Relaxed structures: Ca(111) on Mo2C(111) (ζ-Fe2N structure)

The metal film is strained to fit the substrate, and the learned potential PET-MAD placed it. DFT then relaxed the substrate's upper half and the film's two nearest planes, with the rest of the film rigid.

The strained film alone (44 Ca atoms), relaxed in r2SCAN+rVV10:
44
Lattice="7.0197 0 0 -2.4947 20.9325 0 0 0 30.9189" pbc="T T F"
Ca 4.595 0.235 15.798
Ca 1.185 2.147 15.824
Ca 4.814 4.043 15.85
Ca 1.389 5.952 15.821
Ca 5.004 7.858 15.836
Ca 1.591 9.762 15.829
Ca 5.203 11.65 15.816
Ca 1.959 17.367 15.793
Ca -1.478 19.317 15.796
Ca 1.805 13.566 15.852
Ca -1.593 15.495 15.872
Ca 6.775 0.416 18.921
Ca 3.369 2.288 18.936
Ca 3.579 6.101 18.941
Ca 0.163 8.016 18.94
Ca 3.766 9.92 18.943
Ca 0.36 11.824 18.949
Ca 3.996 13.736 18.925
Ca 4.124 17.537 18.912
Ca 0.676 19.427 18.929
Ca -0.016 4.212 18.957
Ca 0.572 15.632 18.959
Ca 1.996 0.498 22.139
Ca 5.598 2.401 22.139
Ca 2.181 4.304 22.139
Ca 5.783 6.207 22.139
Ca 2.365 8.11 22.139
Ca -1.052 10.013 22.139
Ca 2.55 11.916 22.139
Ca -0.868 13.819 22.139
Ca 2.734 15.722 22.139
Ca -0.683 17.625 22.139
Ca 2.919 19.528 22.139
Ca 4.336 0.498 25.342
Ca 0.918 2.401 25.342
Ca 4.52 4.304 25.342
Ca 1.103 6.207 25.342
Ca 4.705 8.11 25.342
Ca 1.287 10.013 25.342
Ca 4.89 11.916 25.342
Ca 1.472 13.819 25.342
Ca 5.074 15.722 25.342
Ca 1.657 17.625 25.342
Ca -1.761 19.528 25.342

The substrate's slab alone (36 C and 72 Mo atoms), relaxed in r2SCAN+rVV10:
108
Lattice="7.0197 0 0 -2.4947 20.9325 0 0 0 30.9189" pbc="T T F"
Mo 2.748 0.836 5.5
Mo -0.423 7.814 5.5
Mo 3.425 14.791 5.5
Mo 5.554 0.463 6.064
C 4.188 2.102 6.064
C 2.575 5.329 6.086
Mo 2.382 7.441 6.064
C 1.017 9.079 6.064
C -0.597 12.306 6.086
Mo -0.789 14.418 6.064
C 4.865 16.057 6.064
C 3.252 19.284 6.086
Mo 4.606 5.487 6.278
Mo 1.435 12.465 6.278
Mo -1.736 19.442 6.278
Mo 0.549 5.262 6.608
Mo 4.397 12.239 6.608
Mo 1.226 19.217 6.608
C 0.608 3.217 6.891
Mo 2.688 3.382 6.91
C 4.456 10.195 6.891
Mo -0.484 10.36 6.91
C 1.284 17.172 6.891
Mo 3.365 17.337 6.91
C 6.092 6.743 7.039
C 2.92 13.72 7.039
C -0.251 20.698 7.039
Mo 5.583 3.144 7.264
Mo 2.412 10.121 7.264
Mo -0.76 17.099 7.264
Mo 0.728 1.204 7.472
Mo 4.576 8.181 7.472
Mo 1.404 15.159 7.472
Mo 3.727 0.91 8.03
Mo 0.555 7.887 8.03
Mo 4.404 14.865 8.03
Mo 2.688 6.031 8.271
Mo -0.483 13.009 8.271
Mo 3.365 19.986 8.271
Mo 5.586 5.739 8.809
Mo 2.415 12.717 8.809
Mo -0.757 19.694 8.809
Mo 0.778 3.809 9.06
Mo 4.626 10.787 9.06
Mo 1.455 17.764 9.06
C 0.285 0.193 9.286
C 5.719 3.682 9.286
C 4.134 7.17 9.286
C 2.548 10.659 9.286
C 0.962 14.148 9.286
C -0.624 17.637 9.286
Mo 3.641 3.549 9.51
Mo 0.469 10.526 9.51
Mo 4.318 17.504 9.51
Mo 5.91 1.666 9.886
Mo 2.739 8.644 9.886
Mo -0.433 15.621 9.886
C 3.816 1.528 10.081
C 2.19 4.955 10.085
C 0.645 8.505 10.081
C -0.982 11.932 10.085
C 4.493 15.483 10.081
C 2.866 18.91 10.085
Mo 1.725 1.362 10.324
Mo 5.573 8.34 10.324
Mo 2.402 15.317 10.324
Mo 0.772 6.44 10.541
Mo 4.621 13.418 10.541
Mo 1.449 20.395 10.541
Mo 3.651 6.126 11.072
Mo 0.479 13.104 11.072
Mo 4.328 20.081 11.072
Mo 5.79 4.288 11.321
Mo 2.618 11.265 11.321
Mo -0.553 18.243 11.321
Mo 1.768 3.979 11.904
Mo 5.616 10.957 11.904
Mo 2.445 17.934 11.904
Mo 3.94 2.049 12.102
Mo 0.768 9.027 12.102
Mo 4.616 16.004 12.102
C 0.254 5.432 12.305
C 4.102 12.409 12.305
C 0.931 19.387 12.305
Mo -0.189 1.81 12.451
C 1.896 1.97 12.482
Mo 3.659 8.788 12.451
C 5.744 8.947 12.482
Mo 0.487 15.765 12.451
C 2.573 15.925 12.482
Mo 5.797 6.904 12.746
Mo 2.625 13.881 12.746
Mo -0.546 20.859 12.746
Mo 1.74 6.679 13.076
Mo -1.432 13.656 13.076
Mo 2.416 20.634 13.076
C 5.338 3.104 13.291
Mo 3.96 4.729 13.29
C 3.769 6.836 13.263
C 2.166 10.082 13.291
Mo 0.788 11.706 13.29
C 0.597 13.813 13.263
C -1.005 17.059 13.291
Mo 4.637 18.684 13.29
C 4.446 20.791 13.263
Mo -0.239 4.364 13.853
Mo 3.609 11.342 13.853
Mo 0.438 18.319 13.853

The strained film alone (44 Ca atoms), relaxed in r2SCAN+rVV10:
44
Lattice="7.0197 0 0 -2.4947 20.9325 0 0 0 30.9189" pbc="T T F"
Ca 0.991 1.586 15.987
Ca 4.593 3.489 15.987
Ca 1.175 5.392 15.987
Ca 4.778 7.295 15.987
Ca 1.36 9.198 15.987
Ca 4.962 11.101 15.987
Ca 1.545 13.004 15.987
Ca 5.147 14.907 15.987
Ca 1.729 16.81 15.987
Ca -1.688 18.713 15.987
Ca 1.914 20.616 15.987
Ca 3.13 1.811 19.117
Ca -0.288 3.714 19.117
Ca 3.314 5.617 19.117
Ca -0.103 7.52 19.117
Ca 3.499 9.423 19.117
Ca 0.081 11.326 19.117
Ca 3.684 13.229 19.117
Ca 0.266 15.132 19.117
Ca 3.868 17.035 19.117
Ca 0.451 18.938 19.117
Ca 4.053 20.84 19.117
Ca 1.7 0.047 22.319
Ca 5.302 1.95 22.319
Ca 1.885 3.853 22.319
Ca 5.487 5.755 22.319
Ca 2.069 7.658 22.319
Ca 5.672 9.561 22.319
Ca 2.254 11.464 22.319
Ca -1.164 13.367 22.319
Ca 2.439 15.27 22.319
Ca -0.979 17.173 22.319
Ca 2.623 19.076 22.319
Ca 4.04 0.046 25.523
Ca 0.623 1.95 25.523
Ca 4.225 3.852 25.523
Ca 0.807 5.755 25.523
Ca 4.409 7.658 25.523
Ca 0.992 9.561 25.523
Ca 4.594 11.464 25.523
Ca 1.176 13.367 25.523
Ca 4.778 15.27 25.523
Ca 1.361 17.173 25.523
Ca -2.057 19.076 25.523
